Relaxed structures: Pm-3m Mg3NF3(100) on F-43m InAs(110)

3 cells of Mg3NF3(100) on 2 of InAs(110), with [010] along [1-10]; the film is strained by +2.9% and −2.9% in the plane and +0.3% along its normal. The learned potential PET-MAD placed the film on the substrate, for up to three pairs of terminations. DFT then relaxed up to 6 Å on each side of the interface, with the rest of the substrate held and the rest of the film rigid, and the same atoms of each slab alone.

The interface (22 As, 45 F, 22 In, 45 Mg and 15 N atoms), relaxed in r2SCAN+rVV10:
149
Lattice="4.3047 0 0 0 12.1754 0 0 0 57.6" pbc="T T F"
As 2.158 1.722 7.229
As 2.158 7.81 7.229
In 0.003 0.433 7.962
In 0.003 6.521 7.962
In 2.162 3.034 9.541
In 2.162 9.122 9.541
As 0.009 4.554 9.663
As 0.009 10.642 9.663
In 0.003 0.021 11.815
As 2.156 1.553 11.756
In 0.003 6.109 11.815
As 2.156 7.641 11.756
In 2.152 3.044 13.933
As 0 4.566 13.933
In 2.152 9.132 13.933
As 0 10.653 13.933
In 0 0 16.085
As 2.152 1.522 16.085
In 0 6.088 16.085
As 2.152 7.61 16.085
In 2.152 3.044 18.237
As 0 4.566 18.237
In 2.152 9.132 18.237
As 0 10.653 18.237
In 0 0 20.39
As 2.152 1.522 20.39
In 0 6.088 20.39
As 2.152 7.61 20.39
In 2.152 3.044 22.542
As 0 4.566 22.542
In 2.152 9.132 22.542
As 0 10.653 22.542
As 2.153 7.42 24.544
In 4.304 0.125 24.631
As 2.152 1.639 24.737
In 0 5.925 24.81
In 2.153 9.131 26.457
As 0 10.586 26.596
In 2.151 2.983 27.044
As 4.304 4.588 27.157
As 2.154 8.166 28.836
In 0.002 6.679 28.905
In 0.002 11.871 28.855
As 2.154 1.26 29.018
F 2.156 4.876 31.245
Mg 0.002 8.927 31.226
N 0.003 10.993 31.203
N 0.003 6.84 31.316
Mg 2.156 2.773 31.383
Mg 2.155 6.903 31.404
Mg 2.155 10.97 31.424
Mg 0.004 0.875 31.532
Mg 0.003 4.791 31.462
N 0.003 2.84 31.556
F 2.157 8.955 31.697
F 2.156 0.731 31.885
F 0.004 8.921 33.43
Mg 0.004 6.909 33.517
F 2.156 6.856 33.484
Mg 0.003 10.917 33.54
F 2.157 10.887 33.525
F 0.004 0.739 33.581
Mg 0.004 2.849 33.584
F 2.156 2.903 33.622
F 0.003 4.917 33.552
Mg 0.005 0.799 35.644
F 2.157 0.79 35.649
Mg 0.005 4.866 35.645
N 0.005 6.902 35.626
Mg 2.157 6.888 35.634
Mg 0.005 8.917 35.646
F 2.157 8.912 35.626
N 0.005 10.933 35.637
Mg 2.157 10.945 35.639
N 0.005 2.833 35.664
Mg 2.157 2.835 35.65
F 2.157 4.878 35.67
F 0.005 0.802 37.746
Mg 0.005 2.832 37.746
F 2.157 2.832 37.746
F 0.005 4.861 37.746
Mg 0.005 6.89 37.746
F 2.157 6.89 37.746
F 0.005 8.919 37.746
Mg 0.005 10.949 37.746
F 2.157 10.949 37.746
Mg 0.005 0.802 39.843
F 2.157 0.802 39.843
N 0.005 2.832 39.843
Mg 2.157 2.832 39.843
Mg 0.005 4.861 39.843
F 2.157 4.861 39.843
N 0.005 6.89 39.843
Mg 2.157 6.89 39.843
Mg 0.005 8.919 39.843
F 2.157 8.919 39.843
N 0.005 10.949 39.843
Mg 2.157 10.949 39.843
F 0.005 0.802 41.939
Mg 0.005 2.832 41.939
F 2.157 2.832 41.939
F 0.005 4.861 41.939
Mg 0.005 6.89 41.939
F 2.157 6.89 41.939
F 0.005 8.919 41.939
Mg 0.005 10.949 41.939
F 2.157 10.949 41.939
Mg 0.005 0.802 44.036
F 2.157 0.802 44.036
N 0.005 2.832 44.036
Mg 2.157 2.832 44.036
Mg 0.005 4.861 44.036
F 2.157 4.861 44.036
N 0.005 6.89 44.036
Mg 2.157 6.89 44.036
Mg 0.005 8.919 44.036
F 2.157 8.919 44.036
N 0.005 10.949 44.036
Mg 2.157 10.949 44.036
F 4.304 0.801 46.135
Mg 0.005 2.83 46.134
F 2.153 2.831 46.131
F 4.304 4.859 46.135
Mg 0.005 6.889 46.134
F 2.153 6.89 46.131
F 4.304 8.918 46.135
Mg 0.005 10.947 46.134
F 2.153 10.948 46.131
F 2.155 0.8 48.208
N 0.001 2.829 48.227
Mg 2.152 2.829 48.248
F 2.155 4.859 48.208
N 0.001 6.888 48.227
Mg 2.152 6.887 48.248
F 2.155 8.917 48.208
N 0.001 10.946 48.227
Mg 2.152 10.946 48.248
Mg 4.3 0.8 48.256
Mg 4.3 4.858 48.256
Mg 4.3 8.917 48.256
Mg 0.001 2.829 50.281
F 2.152 2.829 50.309
Mg 0.001 6.887 50.281
F 2.152 6.887 50.309
Mg 0.001 10.945 50.281
F 2.152 10.945 50.309
F 4.301 0.801 50.391
F 4.301 4.86 50.391
F 4.301 8.918 50.391

The strained slab of Pm-3m Mg3NF3(100) alone (45 F, 45 Mg and 15 N atoms), relaxed in r2SCAN+rVV10:
105
Lattice="4.3047 0 0 0 12.1754 0 0 0 33.6" pbc="T T F"
F 2.158 0.805 7.22
F 2.158 4.863 7.218
F 2.158 8.922 7.216
Mg 0.005 0.804 7.384
Mg 0.005 4.863 7.382
Mg 0.005 8.921 7.38
N 0.006 2.834 7.469
Mg 2.158 2.834 7.489
N 0.006 6.892 7.469
Mg 2.158 6.892 7.489
N 0.006 10.95 7.469
Mg 2.158 10.951 7.489
F 0.006 0.805 9.556
Mg 0.006 2.834 9.563
F 2.158 2.834 9.557
F 0.006 4.864 9.556
Mg 0.006 6.893 9.563
F 2.158 6.892 9.557
F 0.006 8.922 9.557
F 2.158 10.95 9.557
Mg 0.006 10.95 9.563
Mg 0.007 0.805 11.661
F 2.159 0.805 11.661
N 0.007 2.834 11.666
Mg 2.159 2.835 11.674
Mg 0.006 4.864 11.661
F 2.159 4.864 11.661
N 0.007 6.893 11.666
Mg 2.159 6.893 11.674
Mg 0.007 8.922 11.661
F 2.159 8.922 11.661
N 0.007 10.952 11.666
Mg 2.159 10.952 11.674
F 0.008 0.806 13.769
Mg 0.008 2.835 13.769
F 2.16 2.835 13.769
F 0.008 4.864 13.769
Mg 0.008 6.894 13.769
F 2.16 6.894 13.769
F 0.008 8.923 13.769
Mg 0.008 10.952 13.769
F 2.16 10.952 13.769
Mg 0.008 0.806 15.866
F 2.16 0.806 15.866
N 0.008 2.835 15.866
Mg 2.16 2.835 15.866
Mg 0.008 4.864 15.866
F 2.16 4.864 15.866
N 0.008 6.894 15.866
Mg 2.16 6.894 15.866
Mg 0.008 8.923 15.866
F 2.16 8.923 15.866
N 0.008 10.952 15.866
Mg 2.16 10.952 15.866
F 0.008 0.806 17.963
Mg 0.008 2.835 17.963
F 2.16 2.835 17.963
F 0.008 4.864 17.963
Mg 0.008 6.894 17.963
F 2.16 6.894 17.963
F 0.008 8.923 17.963
Mg 0.008 10.952 17.963
F 2.16 10.952 17.963
Mg 0.008 0.806 20.06
F 2.16 0.806 20.06
N 0.008 2.835 20.06
Mg 2.16 2.835 20.06
Mg 0.008 4.864 20.06
F 2.16 4.864 20.06
N 0.008 6.894 20.06
Mg 2.16 6.894 20.06
Mg 0.008 8.923 20.06
F 2.16 8.923 20.06
N 0.008 10.952 20.06
Mg 2.16 10.952 20.06
F 0.003 0.805 22.159
Mg 0.008 2.834 22.158
F 2.157 2.835 22.155
F 0.003 4.863 22.159
Mg 0.008 6.893 22.158
F 2.157 6.893 22.155
F 0.003 8.922 22.159
Mg 0.008 10.951 22.158
F 2.157 10.952 22.155
F 2.158 0.804 24.231
F 2.158 4.863 24.231
F 2.158 8.921 24.231
Mg 4.303 0.804 24.279
N 0.004 2.833 24.25
Mg 2.156 2.833 24.271
Mg 4.303 4.862 24.279
N 0.004 6.891 24.25
Mg 2.156 6.891 24.271
Mg 4.303 8.921 24.279
N 0.004 10.95 24.25
Mg 2.156 10.95 24.271
Mg 0.004 2.832 26.305
F 2.156 2.832 26.333
Mg 0.004 6.891 26.305
F 2.156 6.891 26.333
Mg 0.004 10.949 26.305
F 2.156 10.949 26.333
F 4.304 0.805 26.415
F 4.304 4.863 26.415
F 4.304 8.922 26.415

The interface (22 As, 45 F, 22 In, 45 Mg and 15 N atoms), relaxed in r2SCAN+rVV10:
149
Lattice="4.3047 0 0 0 12.1754 0 0 0 57.6" pbc="T T F"
As 2.158 1.722 6.89
As 2.158 7.81 6.89
In 0.003 0.433 7.622
In 0.003 6.521 7.622
In 2.162 3.034 9.201
In 2.162 9.122 9.201
As 0.009 4.554 9.324
As 0.009 10.642 9.324
As 2.156 1.553 11.417
As 2.156 7.641 11.417
In 0.003 0.021 11.476
In 0.003 6.109 11.476
In 2.152 3.044 13.593
As 0 4.566 13.593
In 2.152 9.132 13.593
As 0 10.653 13.593
In 0 0 15.746
As 2.152 1.522 15.746
In 0 6.088 15.746
As 2.152 7.61 15.746
In 2.152 3.044 17.898
As 0 4.566 17.898
In 2.152 9.132 17.898
As 0 10.653 17.898
In 0 0 20.05
As 2.152 1.522 20.05
In 0 6.088 20.05
As 2.152 7.61 20.05
In 2.152 3.044 22.203
As 0 4.566 22.203
In 2.152 9.132 22.203
As 0 10.653 22.203
As 2.16 1.446 24.301
In 0.011 6.158 24.303
As 2.163 7.699 24.416
In 0.008 12.112 24.403
As 0.02 4.449 26.314
In 2.173 2.948 26.438
In 2.164 9.207 26.638
As 0.013 10.752 26.702
In 0.009 6.293 28.105
In 0.039 0.445 28.642
As 2.161 7.583 28.723
As 2.189 1.917 28.825
F 0.138 11.525 30.671
Mg 2.151 3.234 31.43
F 2.146 5.267 31.389
Mg 2.145 7.331 31.439
F 2.181 1.153 31.544
F 4.303 3.215 31.469
F 4.297 7.318 31.483
F 2.153 9.424 31.45
Mg 2.029 11.376 31.451
Mg 2.141 1.236 33.547
N 2.141 3.252 33.544
Mg 4.294 3.259 33.509
Mg 2.14 5.281 33.484
N 2.139 7.316 33.538
Mg 4.292 7.303 33.512
Mg 2.139 9.33 33.506
F 4.285 9.381 33.54
N 2.121 11.366 33.543
F 4.289 1.185 33.578
F 4.292 5.282 33.56
Mg 4.273 11.371 33.695
Mg 2.139 3.268 35.641
Mg 2.138 7.304 35.638
F 4.29 7.33 35.649
F 2.135 9.354 35.646
F 2.137 1.206 35.65
F 4.291 3.238 35.654
F 2.138 5.286 35.652
Mg 2.126 11.363 35.677
F 4.281 11.365 35.678
Mg 2.136 1.224 37.757
F 4.288 1.224 37.757
N 2.136 3.253 37.757
Mg 4.288 3.253 37.757
Mg 2.136 5.282 37.757
F 4.288 5.282 37.757
N 2.136 7.311 37.757
Mg 4.288 7.311 37.757
Mg 2.136 9.341 37.757
F 4.288 9.341 37.757
N 2.136 11.37 37.757
Mg 4.288 11.37 37.757
F 2.136 1.224 39.854
Mg 2.136 3.253 39.854
F 4.288 3.253 39.854
F 2.136 5.282 39.854
Mg 2.136 7.311 39.854
F 4.288 7.311 39.854
F 2.136 9.341 39.854
Mg 2.136 11.37 39.854
F 4.288 11.37 39.854
Mg 2.136 1.224 41.951
F 4.288 1.224 41.951
N 2.136 3.253 41.951
Mg 4.288 3.253 41.951
Mg 2.136 5.282 41.951
F 4.288 5.282 41.951
N 2.136 7.311 41.951
Mg 4.288 7.311 41.951
Mg 2.136 9.341 41.951
F 4.288 9.341 41.951
N 2.136 11.37 41.951
Mg 4.288 11.37 41.951
F 2.136 1.224 44.048
Mg 2.136 3.253 44.048
F 4.288 3.253 44.048
F 2.136 5.282 44.048
Mg 2.136 7.311 44.048
F 4.288 7.311 44.048
F 2.136 9.341 44.048
Mg 2.136 11.37 44.048
F 4.288 11.37 44.048
F 4.287 1.224 46.141
N 2.135 3.252 46.144
Mg 4.287 3.252 46.147
F 4.287 5.282 46.141
N 2.135 7.311 46.144
Mg 4.287 7.31 46.147
F 4.287 9.341 46.141
N 2.135 11.369 46.144
Mg 4.287 11.369 46.147
Mg 2.136 1.223 46.158
Mg 2.136 5.281 46.158
Mg 2.136 9.34 46.158
F 2.131 1.222 48.245
F 4.284 3.249 48.249
F 2.131 5.281 48.245
F 4.284 7.307 48.249
F 2.131 9.339 48.245
F 4.284 11.366 48.249
Mg 2.13 3.251 48.256
Mg 2.13 7.309 48.256
Mg 2.13 11.368 48.256
N 2.129 3.25 50.348
Mg 4.282 3.25 50.336
N 2.129 7.308 50.348
Mg 4.282 7.308 50.336
N 2.129 11.367 50.348
Mg 4.282 11.367 50.336
Mg 2.13 1.22 50.452
Mg 2.13 5.279 50.452
Mg 2.13 9.337 50.452
F 4.285 1.221 50.622
F 4.285 5.28 50.622
F 4.285 9.338 50.622

The strained slab of Pm-3m Mg3NF3(100) alone (45 F, 45 Mg and 15 N atoms), relaxed in r2SCAN+rVV10:
105
Lattice="4.3047 0 0 0 12.1754 0 0 0 33.6" pbc="T T F"
F 2.164 1.218 7.169
F 0.012 3.247 7.25
F 2.163 5.276 7.169
F 0.011 7.305 7.25
F 2.164 9.335 7.169
Mg 2.163 3.247 7.31
Mg 2.165 7.306 7.31
F 0.011 11.363 7.25
Mg 2.167 11.364 7.31
Mg 2.164 1.218 9.335
Mg 0.012 3.247 9.331
Mg 2.164 5.276 9.335
Mg 0.012 7.305 9.331
Mg 2.164 9.335 9.335
Mg 0.013 11.364 9.331
F 0.012 1.218 9.361
N 2.164 3.247 9.35
F 0.012 5.276 9.362
N 2.165 7.306 9.351
F 0.012 9.335 9.362
N 2.165 11.364 9.351
F 2.165 1.218 11.44
F 0.013 3.249 11.442
Mg 2.166 3.248 11.447
F 2.165 5.277 11.44
F 0.013 7.307 11.442
Mg 2.166 7.306 11.447
F 2.165 9.335 11.44
F 0.013 11.364 11.442
Mg 2.166 11.365 11.448
F 0.015 1.219 13.545
Mg 2.167 1.219 13.545
Mg 0.015 3.248 13.545
N 2.167 3.248 13.545
F 0.015 5.277 13.545
Mg 2.167 5.277 13.545
Mg 0.015 7.307 13.545
N 2.167 7.307 13.545
F 0.015 9.336 13.545
Mg 2.167 9.336 13.545
Mg 0.015 11.365 13.545
N 2.167 11.365 13.545
F 2.167 1.219 15.642
F 0.015 3.248 15.642
Mg 2.167 3.248 15.642
F 2.167 5.277 15.642
F 0.015 7.307 15.642
Mg 2.167 7.307 15.642
F 2.167 9.336 15.642
F 0.015 11.365 15.642
Mg 2.167 11.365 15.642
F 0.015 1.219 17.739
Mg 2.167 1.219 17.739
Mg 0.015 3.248 17.739
N 2.167 3.248 17.739
F 0.015 5.277 17.739
Mg 2.167 5.277 17.739
Mg 0.015 7.307 17.739
N 2.167 7.307 17.739
F 0.015 9.336 17.739
Mg 2.167 9.336 17.739
Mg 0.015 11.365 17.739
N 2.167 11.365 17.739
F 2.167 1.219 19.836
F 0.015 3.248 19.836
Mg 2.167 3.248 19.836
F 2.167 5.277 19.836
F 0.015 7.307 19.836
Mg 2.167 7.307 19.836
F 2.167 9.336 19.836
F 0.015 11.365 19.836
Mg 2.167 11.365 19.836
F 0.013 1.219 21.929
Mg 2.167 1.218 21.945
Mg 0.014 3.247 21.935
N 2.167 3.247 21.932
F 0.013 5.277 21.929
Mg 2.167 5.277 21.945
Mg 0.014 7.306 21.935
N 2.167 7.306 21.932
F 0.013 9.336 21.929
Mg 2.167 9.335 21.945
Mg 0.014 11.364 21.935
N 2.167 11.364 21.932
F 2.162 1.217 24.033
F 0.011 3.244 24.037
Mg 2.161 3.246 24.044
F 2.162 5.276 24.033
F 0.011 7.303 24.037
Mg 2.161 7.305 24.044
F 2.162 9.334 24.033
F 0.011 11.361 24.037
Mg 2.161 11.363 24.044
Mg 0.009 3.245 26.124
N 2.16 3.245 26.136
Mg 0.009 7.304 26.124
N 2.16 7.304 26.136
Mg 0.009 11.362 26.124
N 2.16 11.362 26.136
Mg 2.161 1.216 26.24
Mg 2.161 5.274 26.24
Mg 2.161 9.333 26.24
F 0.011 1.217 26.409
F 0.011 5.275 26.409
F 0.011 9.333 26.409
